Relaxed structures from a DFT study of an O vacancy near the interface of amorphous HfO2 on amorphous InGa3Zn2O8

They can include metastable forms and reference structures, such as a clean host or a free molecule. Learned potentials proposed many of the starting structures, and made any amorphous part.

A reaction's end (Ga30H2Hf40In10O159Zn20, charge +2), relaxed in r2SCAN:
261
Lattice="11 0 0 0 11 0 0 0 25.96" pbc="T T T"
O 6.382 8.081 0.027
H 7.546 3.739 0.275
Ga 0.883 4.755 0.27
O 0.659 1.342 0.372
Ga 1.787 9.328 0.58
O 4.3 10.906 0.644
O 4.559 5.647 0.728
O 0.354 8.173 0.846
O 3.423 8.391 0.871
Zn 4.805 1.801 1.019
O 10.255 5.831 0.951
In 9.806 2.408 1.155
O 7.69 9.903 1.261
O 1.803 5.651 1.578
Zn 7.326 0.805 1.705
O 7.192 5.861 1.821
In 9.81 9.741 1.847
Zn 7.077 7.999 1.977
O 1.104 10.393 1.953
Ga 1.454 1.31 2.129
O 6.195 2.62 2.143
Zn 5.725 4.566 2.107
Ga 4.481 9.704 2.087
O 3.239 1.892 2.24
Ga 0.475 6.801 2.243
O 0.627 3.043 2.348
O 9.026 7.782 2.409
O 9.354 0.78 2.455
In 3.426 6.657 2.465
O 8.871 3.678 2.558
Ga 8.912 5.556 2.599
O 5.212 8.032 2.838
O 5.821 10.994 2.958
O 1.695 7.876 3.113
Zn 3.099 3.358 3.435
O 4.325 4.918 3.494
O 3.39 10.057 3.535
Zn 7.53 2.842 3.635
O 10.624 5.776 3.55
Ga 1.5 9.654 3.748
Zn 4.153 0.812 3.818
Ga 0.322 4.097 3.864
O 10.348 9.64 3.999
O 1.214 0.775 4.068
O 8.228 6.027 4.361
In 10.118 0.812 4.497
In 9.097 7.937 4.542
Ga 6.792 10.627 4.474
O 1.985 4.372 4.676
Ga 5.397 7.886 4.714
O 7.092 8.849 4.663
O 8.039 0.978 4.915
O 3.462 7.015 4.861
O 10.365 2.978 4.997
O 3.652 2.087 5.125
O 6.606 3.546 5.115
Ga 3.572 5.223 5.288
Ga 7.199 5.186 5.574
O 1.631 9.386 5.619
O 5.825 6.401 5.7
O 5.829 0.292 5.906
In 1.899 1.251 6.033
Zn 5.052 2.913 6.186
Ga 2.772 8.109 6.167
O 4.604 8.715 6.369
O 10.828 0.362 6.549
O 9.766 7.923 6.487
Ga 7.466 1.152 6.746
Zn 0.019 9.355 6.709
Ga 10.474 3.428 6.774
O 4.104 4.534 6.9
Ga 4.779 10.406 7.12
O 1.078 2.675 7.322
O 7.912 5.225 7.296
O 10.531 5.165 7.303
O 3.075 0.079 7.386
Zn 5.691 7.231 7.416
O 9.092 2.352 7.525
O 6.308 2.335 7.566
Ga 9.129 6.63 7.637
O 2.062 7.437 7.709
O 8.333 10.784 7.735
Ga 9.93 0.678 8.196
O 7.425 7.681 8.207
Zn 0.936 5.9 8.285
O 5.831 10.461 8.591
In 7.702 3.625 8.677
O 0.427 9.854 8.654
Ga 4.22 4.678 8.84
Ga 7.471 9.453 8.836
O 4.571 6.668 8.89
Ga 2.227 10.377 8.898
Zn 1.779 2.682 9.036
Zn 5.484 1.544 9.186
O 3.785 2.872 9.159
O 10.227 6.929 9.213
Ga 2.877 7.416 9.449
O 3.507 9.208 9.525
O 6.028 4.63 9.632
O 2.385 5.486 9.6
O 1.971 0.798 9.988
O 9.932 1.044 10.028
Ga 10.739 8.727 10.007
O 7.201 2.059 10.068
O 8.959 9.373 10.103
In 6.346 6.667 10.19
O 8.88 4.181 10.439
O 6.435 8.86 10.465
O 1.374 7.885 10.592
Ga 9.574 5.892 10.674
Ga 4.875 9.902 10.687
O 4.867 0.72 10.795
O 1.143 3.166 10.773
Ga 8.325 0.945 11
Zn 0.504 0.475 11.154
In 3.343 2.018 11.213
O 8.173 6.894 11.17
Ga 1.857 4.837 11.411
Zn 7.231 3.491 11.536
O 3.555 4.054 11.672
O 10.99 5.35 11.686
Ga 7.966 8.832 11.666
O 0.081 9.629 11.841
O 5.088 6.715 11.856
In 10.283 3.153 12.006
O 7.714 10.699 12.203
O 4.494 9.376 12.386
O 8.363 2.117 12.493
Ga 4.757 5.088 12.501
Ga 1.149 8.076 12.483
O 0.008 1.309 12.849
O 2.11 6.355 12.809
O 2.849 0.987 12.952
O 6.244 4.133 12.971
Zn 5.694 8.083 13.181
O 1.3 3.761 13.345
O 10.596 7.445 13.399
O 7.591 8.275 13.358
Zn 10.35 10.418 13.456
Zn 3.461 10.246 13.64
O 9.711 4.211 13.792
Hf 0.242 5.55 13.856
Hf 7.425 0.825 14.068
Hf 1.597 1.995 14.104
O 2.116 8.645 14.055
O 4.283 5.256 14.341
Zn 8.932 7.512 14.499
O 5.742 2.025 14.681
Hf 3.177 6.934 14.681
O 8.896 10.676 14.743
Hf 5.694 4.013 15.019
O 4.913 7.96 14.957
O 0.452 10.704 15.07
O 8.504 2.144 15.335
O 1.654 5.692 15.348
O 6.107 10.624 15.265
O 3.077 2.51 15.507
O 3.272 10.62 15.539
O 7.28 5.076 15.582
O 10.061 5.97 15.606
O 0.493 2.077 15.818
Hf 9.091 4.124 15.766
Hf 9.935 0.827 16.115
Hf 4.609 1.004 16.093
O 7.943 7.904 16.118
Hf 1.566 9.448 16.132
Hf 6.157 8.866 16.394
O 2.705 7.666 16.589
O 10.99 8.107 16.707
O 5.397 3.902 17.009
O 10.935 4.083 17.014
Hf 0.673 6.197 17.049
Hf 1.834 2.963 17.175
O 5.463 7.175 17.528
O 10.071 10.377 17.538
O 5.949 1.185 17.616
O 8.418 4.253 17.695
Hf 9.124 8.481 17.704
Hf 6.822 5.616 17.762
O 3.479 1.825 17.893
O 9.508 1.806 17.929
O 4.925 9.694 17.936
O 7.471 9.673 17.897
O 2.092 10.078 17.91
O 2.166 4.804 18.007
Hf 3.685 8.047 18.405
O 8.242 6.825 18.627
O 1.026 1.809 18.675
Hf 5.282 2.829 18.783
Hf 10.021 3.63 18.862
O 10.748 5.731 18.882
O 1.646 7.484 18.96
Hf 6.371 10.889 19.189
Hf 10.013 0.387 19.284
Hf 2.664 0.459 19.304
O 5.997 4.791 19.366
O 10.132 8.424 19.533
O 3.816 6.442 19.676
O 6.918 2.118 19.796
Hf 1.767 5.593 19.903
O 4.632 0.883 19.992
O 3.232 9.383 20.084
O 8.306 10.766 20.139
O 8.813 4.493 20.236
O 0.729 10.786 20.227
O 0.686 3.885 20.337
O 4.159 3.386 20.404
Hf 9.462 6.494 20.368
Hf 0.98 8.743 20.463
O 9.743 2.062 20.584
O 6.108 9.68 20.938
O 2.395 1.516 21.149
Hf 4.742 5.262 21.116
O 0.431 6.791 21.244
Hf 7.701 3.144 21.304
O 7.995 7.617 21.25
Hf 0.589 2.211 21.432
O 2.659 5.532 21.733
Hf 4.359 8.976 21.838
Hf 8.046 9.551 21.79
Hf 4.237 1.927 21.947
O 6.652 4.783 21.905
O 10.177 9.432 21.94
O 5.311 7.096 22.002
O 2.288 8.423 22.15
O 6.275 1.959 22.433
O 9.225 5.718 22.362
O 4.203 10.881 22.529
O 4.276 3.868 22.879
Hf 7.241 6.519 22.853
O 0.512 3.439 23.037
Hf 1.665 6.744 23.036
O 0.354 0.911 23.22
O 8.484 3.042 23.333
O 7.289 8.496 23.516
O 8.536 10.754 23.502
Hf 9.894 4.445 23.725
Hf 10.585 10.108 23.715
O 3.153 1.643 24.031
O 0.318 8.165 23.952
O 4.316 8.841 24.019
Hf 6.998 1.888 24.365
O 5.811 5.853 24.428
O 3.145 6.264 24.366
O 0.395 5.768 24.519
Hf 3.849 10.77 24.549
Hf 1.266 2.13 24.633
O 6.056 0.12 24.669
O 8.572 6.143 24.683
Hf 4.165 4.369 24.755
O 1.89 10.23 24.951
Hf 7.456 9.724 25.133
O 5.478 2.86 25.334
Hf 4.56 7.359 25.344
O 2.311 3.77 25.427
Hf 10.188 7.274 25.36
O 9.495 9.277 25.4
O 10.576 3.514 25.496
H 8.006 4.102 25.768
Zn 7.077 6.023 25.916
O 8.182 1.455 25.954

A reaction's end (Ga30H2Hf40In10O159Zn20, charge +2), relaxed in r2SCAN:
261
Lattice="11 0 0 0 11 0 0 0 25.96" pbc="T T T"
O 6.33 8.324 0.022
Ga 0.842 4.807 0.202
O 0.66 1.354 0.405
Ga 1.778 9.361 0.546
O 4.348 0.023 0.645
O 4.383 5.818 0.657
O 0.466 8.059 0.804
O 10.248 5.808 0.916
O 3.443 8.514 0.869
Zn 4.834 1.919 1.056
In 9.803 2.413 1.139
O 7.696 10.034 1.24
Zn 7.307 0.865 1.725
O 1.803 5.473 1.674
O 7.1 5.679 1.723
In 9.752 9.786 1.817
Zn 6.997 7.884 1.858
O 1.02 10.356 1.936
Ga 4.487 9.779 2.081
Ga 1.438 1.27 2.163
O 3.185 2.019 2.189
O 6.325 2.506 2.224
Ga 0.525 6.753 2.257
O 8.919 7.76 2.289
O 0.608 3.024 2.388
In 3.489 6.713 2.424
O 9.346 0.843 2.505
Ga 8.871 5.611 2.491
O 8.977 3.721 2.589
Zn 2.608 3.814 2.732
Zn 5.944 4.379 2.724
O 5.209 8.052 2.853
O 5.757 10.994 2.997
O 1.751 7.843 3.081
O 4.2 4.874 3.406
O 10.563 5.833 3.542
O 3.326 10.164 3.459
Zn 4.085 0.983 3.725
Ga 1.513 9.623 3.721
Zn 7.831 2.699 3.771
Ga 0.096 4.072 3.872
O 10.3 9.582 3.94
O 1.183 0.743 4.072
O 8.14 6.049 4.243
In 10.114 0.718 4.54
In 9.056 7.915 4.485
Ga 6.738 10.624 4.479
O 1.832 4.271 4.572
Ga 5.417 7.873 4.724
O 7.094 8.858 4.673
O 6.517 3.673 4.826
O 8.026 0.967 4.946
O 3.451 6.89 4.881
O 10.164 2.958 5.021
O 3.695 1.991 5.247
Ga 3.394 5.047 5.191
Ga 7.209 5.202 5.536
O 1.599 9.277 5.572
O 5.889 6.436 5.725
O 5.874 0.225 5.982
In 1.93 1.245 6.022
Zn 5.09 2.931 6.118
Ga 2.751 8.01 6.145
O 4.566 8.683 6.343
O 9.733 7.874 6.447
O 10.833 0.296 6.553
Zn 0.026 9.273 6.712
Ga 7.455 1.057 6.808
Ga 10.435 3.38 6.801
O 4.077 4.521 6.832
Ga 4.742 10.364 7.127
O 7.945 5.149 7.23
O 1.056 2.646 7.299
O 10.527 5.127 7.305
Zn 5.654 7.215 7.428
O 3.028 10.996 7.385
O 6.335 2.356 7.506
O 9.097 2.278 7.574
Ga 9.116 6.595 7.623
O 2.016 7.431 7.723
O 8.341 10.709 7.771
Ga 9.949 0.593 8.221
O 7.411 7.615 8.234
Zn 0.914 5.869 8.303
O 5.807 10.42 8.604
In 7.71 3.596 8.673
O 0.379 9.825 8.666
Ga 4.204 4.658 8.78
O 4.54 6.641 8.89
Ga 7.452 9.394 8.86
Ga 2.196 10.334 8.905
Zn 1.756 2.661 9.019
O 3.768 2.86 9.132
Zn 5.447 1.562 9.153
O 10.199 6.894 9.214
Ga 2.848 7.384 9.459
O 6.019 4.611 9.578
O 2.363 5.459 9.606
O 3.472 9.173 9.556
O 1.936 0.776 9.966
O 9.905 0.998 10.047
Ga 10.715 8.69 10.029
O 7.167 2.037 10.059
O 8.942 9.324 10.137
In 6.322 6.628 10.203
O 8.861 4.16 10.441
O 6.418 8.824 10.478
O 1.339 7.843 10.607
Ga 9.552 5.872 10.688
Ga 4.865 9.892 10.675
O 4.829 0.712 10.759
O 1.134 3.139 10.765
Ga 8.294 0.927 11.005
Zn 0.486 0.455 11.156
In 3.304 1.995 11.206
O 8.146 6.858 11.201
Ga 1.844 4.801 11.424
Zn 7.201 3.473 11.53
O 3.55 4.024 11.684
O 10.966 5.316 11.704
Ga 7.943 8.806 11.694
O 5.065 6.686 11.872
O 0.085 9.608 11.867
In 10.257 3.147 12.027
O 7.68 10.684 12.211
O 4.507 9.376 12.388
O 8.332 2.11 12.491
Ga 4.734 5.062 12.534
Ga 1.137 8.047 12.504
O 10.971 1.3 12.835
O 2.107 6.329 12.831
O 2.807 0.95 12.938
O 6.257 4.147 12.983
Zn 5.678 8.062 13.188
O 1.294 3.732 13.334
O 10.588 7.408 13.42
O 7.579 8.255 13.389
Zn 10.366 10.415 13.47
Zn 3.455 10.232 13.634
O 9.717 4.183 13.853
Hf 0.247 5.519 13.883
Hf 7.411 0.816 14.079
Hf 1.557 1.953 14.107
O 2.106 8.624 14.074
O 4.308 5.239 14.386
Zn 8.921 7.465 14.519
O 5.725 2.04 14.708
Hf 3.18 6.918 14.71
O 8.918 10.689 14.734
Hf 5.766 4.029 15.042
O 4.916 7.946 14.976
O 0.527 10.808 15.063
O 6.118 10.626 15.265
O 8.457 2.147 15.351
O 1.666 5.662 15.375
O 3.023 2.44 15.516
O 3.305 10.578 15.539
O 7.353 5.066 15.637
O 10.085 5.951 15.644
O 0.393 2.214 15.775
Hf 9.153 4.084 15.846
Hf 9.936 0.863 16.103
Hf 4.604 0.995 16.106
O 7.952 7.888 16.147
Hf 1.575 9.468 16.137
Hf 6.166 8.872 16.404
O 2.699 7.665 16.611
O 0 8.125 16.704
O 5.424 3.979 17.047
O 10.964 4.122 17.104
Hf 0.695 6.221 17.074
Hf 1.828 2.993 17.167
O 10.108 10.401 17.504
O 5.963 1.223 17.605
O 5.487 7.201 17.564
Hf 9.138 8.513 17.706
O 8.453 4.298 17.797
Hf 6.844 5.635 17.802
O 3.505 1.874 17.897
O 9.534 1.859 17.897
O 4.938 9.729 17.922
O 7.494 9.71 17.88
O 2.134 10.079 17.91
O 2.199 4.831 18.02
Hf 3.694 8.085 18.425
O 1.057 1.788 18.616
O 8.259 6.87 18.683
Hf 5.294 2.851 18.792
Hf 10.054 3.675 18.937
O 10.765 5.781 18.922
O 1.666 7.524 19.005
Hf 10.054 0.431 19.247
Hf 6.408 10.936 19.19
Hf 2.708 0.484 19.295
O 6.12 4.77 19.455
O 10.142 8.47 19.535
O 3.853 6.459 19.675
O 6.944 2.13 19.787
Hf 1.789 5.623 19.91
O 4.665 0.933 19.984
O 3.262 9.433 20.099
O 8.351 10.805 20.12
O 0.761 10.831 20.22
O 0.76 3.885 20.326
O 4.202 3.445 20.434
Hf 9.47 6.589 20.404
O 9.829 2.093 20.495
O 8.958 4.586 20.457
Hf 0.983 8.8 20.497
O 6.138 9.729 20.917
O 2.432 1.544 21.126
Hf 4.742 5.328 21.173
Hf 7.6 3.277 21.278
O 0.392 6.807 21.283
O 8.041 7.666 21.349
Hf 0.625 2.206 21.426
O 2.661 5.596 21.736
Hf 8.084 9.624 21.793
Hf 4.38 9.065 21.862
O 10.246 9.459 21.933
Hf 4.239 2.01 21.985
O 6.649 4.914 22.006
O 5.282 7.179 22.044
O 2.276 8.472 22.15
O 6.247 2.118 22.477
O 4.262 10.971 22.544
O 4.251 3.961 22.916
O 9.113 5.872 22.871
O 0.589 3.442 23.03
Hf 7.174 6.681 22.991
Hf 1.64 6.792 23.045
O 8.601 2.899 23.079
O 0.41 0.942 23.207
O 7.145 8.733 23.488
O 8.654 10.774 23.486
Hf 9.907 4.278 23.718
Hf 10.653 10.145 23.722
O 3.209 1.718 24.048
O 0.332 8.202 23.978
O 4.262 8.932 24.02
O 3.128 6.357 24.335
Hf 7.032 2.162 24.4
O 0.344 5.777 24.524
O 5.809 5.917 24.503
Hf 3.913 10.844 24.576
O 6.102 0.354 24.67
Hf 1.312 2.1 24.661
Hf 4.087 4.496 24.795
O 1.894 10.346 24.956
H 8.058 4.082 25.092
O 8.184 6.865 25.073
Hf 7.513 9.968 25.117
O 5.515 3.102 25.446
Hf 10.187 7.33 25.379
Hf 4.599 7.438 25.362
O 10.61 3.473 25.469
O 2.283 3.798 25.453
H 7.462 7.428 25.501
O 9.594 9.412 25.477
O 8.236 1.489 25.877
Zn 7.052 5.107 25.866

A reaction's end (Ga30H2Hf40In10O159Zn20, charge +2), relaxed in r2SCAN:
261
Lattice="11 0 0 0 11 0 0 0 25.96" pbc="T T T"
O 6.326 8.29 0.014
O 0.639 1.393 0.381
H 10.049 5.01 0.616
Ga 1.777 9.288 0.568
O 4.32 10.953 0.63
O 4.487 5.704 0.742
O 0.514 7.924 0.752
O 3.44 8.421 0.887
Zn 4.767 1.849 1.004
O 9.953 5.922 0.976
In 9.822 2.441 1.175
O 7.658 10.026 1.261
O 1.758 5.492 1.616
Zn 7.284 0.905 1.694
O 7.137 5.811 1.684
Zn 7.037 7.924 1.821
In 9.706 9.83 1.889
O 0.951 10.317 1.901
O 6.2 2.613 2.138
Zn 5.66 4.55 2.098
Ga 4.494 9.764 2.091
Ga 1.404 1.242 2.159
O 3.148 1.987 2.167
Ga 0.476 6.748 2.27
O 8.946 7.846 2.399
O 9.312 0.863 2.508
O 0.594 2.976 2.47
In 3.446 6.75 2.475
O 8.876 3.723 2.591
Ga 8.773 5.603 2.647
Zn 2.611 3.77 2.778
O 5.216 8.07 2.858
O 5.739 0.051 2.987
O 1.677 7.849 3.106
O 4.188 4.892 3.375
O 3.284 10.158 3.421
O 10.541 5.783 3.524
Zn 4.031 0.976 3.734
Zn 7.535 2.829 3.661
Ga 1.451 9.649 3.743
Ga 0.133 4.069 3.925
O 10.289 9.648 4.013
O 1.157 0.71 4.062
O 8.122 6.083 4.348
In 10.068 0.804 4.548
Ga 6.707 10.673 4.486
O 1.863 4.339 4.567
In 9.009 7.995 4.551
Ga 5.415 7.885 4.73
O 7.055 8.906 4.715
O 7.989 0.995 4.941
O 3.448 6.921 4.856
O 10.212 2.969 5.064
O 6.536 3.576 5.073
O 3.627 2.002 5.241
Ga 3.452 5.071 5.19
Ga 7.158 5.18 5.595
O 1.602 9.305 5.589
O 5.841 6.432 5.736
O 5.824 0.277 5.98
In 1.882 1.229 6.039
Ga 2.748 8.028 6.142
Zn 5.026 2.88 6.186
O 4.555 8.702 6.344
O 9.731 7.905 6.48
O 10.816 0.33 6.561
Zn 0.019 9.313 6.716
Ga 7.439 1.112 6.79
Ga 10.427 3.403 6.84
O 4.054 4.524 6.848
Ga 4.728 10.383 7.133
O 1.048 2.659 7.322
O 7.924 5.186 7.286
O 10.521 5.157 7.301
O 3.016 0.014 7.399
Zn 5.647 7.25 7.433
O 6.301 2.339 7.576
O 9.077 2.308 7.588
Ga 9.109 6.614 7.64
O 2.023 7.439 7.716
O 8.318 10.751 7.769
Ga 9.928 0.624 8.228
O 7.402 7.649 8.23
Zn 0.915 5.889 8.294
O 5.791 10.416 8.609
In 7.683 3.608 8.696
O 0.38 9.845 8.668
Ga 4.199 4.67 8.791
O 4.54 6.659 8.891
Ga 7.447 9.424 8.857
Ga 2.192 10.346 8.919
Zn 1.765 2.665 9.029
O 3.766 2.868 9.143
Zn 5.464 1.541 9.186
O 10.2 6.913 9.22
Ga 2.85 7.399 9.453
O 6.003 4.627 9.598
O 2.364 5.473 9.597
O 3.473 9.185 9.556
O 1.947 0.785 9.988
Ga 10.712 8.707 10.024
O 9.918 1.022 10.057
O 7.177 2.047 10.095
O 8.94 9.351 10.129
In 6.331 6.647 10.19
O 8.868 4.169 10.453
O 6.425 8.841 10.484
O 1.344 7.866 10.596
Ga 9.559 5.881 10.69
Ga 4.864 9.891 10.678
O 4.841 0.71 10.784
O 1.14 3.152 10.774
Ga 8.309 0.93 11.017
Zn 0.496 0.466 11.172
In 3.323 2.012 11.204
O 8.153 6.873 11.193
Ga 1.853 4.826 11.406
Zn 7.234 3.475 11.56
O 3.549 4.043 11.675
O 10.987 5.337 11.687
Ga 7.952 8.814 11.689
O 5.081 6.702 11.863
O 0.079 9.623 11.857
In 10.283 3.144 12.012
O 7.702 10.687 12.225
O 4.5 9.369 12.386
O 8.364 2.105 12.509
Ga 4.747 5.075 12.508
Ga 1.147 8.071 12.489
O 2.114 6.351 12.81
O 2.843 0.976 12.944
O 0.006 1.307 12.863
O 6.245 4.135 12.979
Zn 5.692 8.07 13.182
O 1.307 3.753 13.348
O 10.596 7.433 13.399
O 7.59 8.263 13.387
Zn 10.356 10.409 13.472
Zn 3.464 10.245 13.629
O 9.72 4.21 13.797
Hf 0.257 5.545 13.857
Hf 7.438 0.822 14.083
Hf 1.603 1.986 14.105
O 2.118 8.642 14.059
O 4.293 5.256 14.352
Zn 8.938 7.488 14.514
O 5.761 2.033 14.702
Hf 3.189 6.939 14.683
O 8.911 10.674 14.762
Hf 5.714 4.023 15.029
O 4.928 7.957 14.966
O 0.477 10.723 15.072
O 8.519 2.146 15.346
O 6.12 10.625 15.266
O 1.674 5.691 15.351
O 3.097 2.504 15.499
O 3.288 10.618 15.527
O 7.309 5.078 15.586
O 10.083 5.973 15.608
O 0.503 2.099 15.82
Hf 9.117 4.121 15.772
Hf 9.956 0.836 16.123
Hf 4.622 0.998 16.096
O 7.966 7.882 16.148
Hf 1.588 9.463 16.137
Hf 6.186 8.867 16.389
O 2.721 7.675 16.593
O 0.008 8.12 16.712
O 5.422 3.944 17.026
O 10.971 4.106 17.016
Hf 0.698 6.215 17.048
Hf 1.865 2.99 17.16
O 5.495 7.191 17.541
O 5.969 1.205 17.612
O 10.105 10.394 17.551
O 8.458 4.273 17.703
Hf 9.152 8.497 17.721
Hf 6.866 5.638 17.768
O 9.538 1.828 17.928
O 3.507 1.851 17.891
O 4.953 9.716 17.913
O 7.499 9.693 17.889
O 2.135 10.111 17.903
O 2.2 4.825 18.016
Hf 3.719 8.076 18.403
O 1.056 1.858 18.659
O 8.269 6.845 18.662
Hf 5.31 2.848 18.776
Hf 10.072 3.648 18.862
O 10.788 5.752 18.887
O 1.685 7.509 18.965
Hf 6.404 10.91 19.178
Hf 10.056 0.42 19.293
Hf 2.672 0.501 19.307
O 6.062 4.799 19.39
O 10.166 8.428 19.537
O 3.866 6.474 19.685
O 6.94 2.115 19.791
Hf 1.818 5.627 19.9
O 4.645 0.906 20.001
O 3.271 9.404 20.081
O 8.337 10.798 20.125
O 8.853 4.515 20.225
O 0.781 10.797 20.191
O 4.19 3.416 20.392
O 0.719 3.946 20.384
Hf 9.507 6.491 20.389
Hf 1.007 8.772 20.456
O 9.813 2.094 20.564
O 6.146 9.685 20.913
Hf 4.798 5.282 21.111
O 2.387 1.581 21.165
Hf 7.722 3.179 21.281
O 0.462 6.816 21.25
O 8.079 7.644 21.3
Hf 0.596 2.316 21.505
O 2.702 5.576 21.742
Hf 4.396 8.994 21.833
Hf 8.082 9.595 21.785
Hf 4.271 1.927 21.929
O 6.702 4.83 21.95
O 10.212 9.52 21.899
O 5.348 7.115 22.03
O 2.314 8.46 22.149
O 9.267 5.669 22.402
O 6.297 2.038 22.459
O 4.269 10.891 22.524
O 4.313 3.889 22.848
Hf 7.274 6.596 22.884
Hf 1.693 6.786 23.016
O 0.423 0.932 23.217
O 8.638 2.91 23.156
O 0.482 3.454 23.196
O 7.29 8.592 23.516
O 8.6 10.781 23.495
Hf 10.599 10.18 23.69
Hf 9.755 4.436 23.856
O 0.277 8.225 23.878
O 3.189 1.615 24.007
O 4.309 8.84 24.016
Hf 7.077 2.047 24.385
O 3.129 6.276 24.406
O 0.407 5.851 24.532
O 5.867 5.877 24.488
Hf 1.344 2.091 24.641
Hf 3.903 10.762 24.555
O 6.102 0.253 24.676
Hf 4.269 4.431 24.696
O 8.574 6.318 24.655
O 1.91 10.265 24.98
Hf 7.471 9.851 25.142
H 8.016 3.931 25.231
Hf 10.165 7.417 25.301
O 5.499 2.942 25.366
O 2.471 3.703 25.394
Hf 4.647 7.379 25.383
O 9.566 9.389 25.484
O 10.652 3.766 25.699
Zn 7.289 5.312 25.804
O 8.265 1.484 25.925
Ga 1.227 4.9 25.934
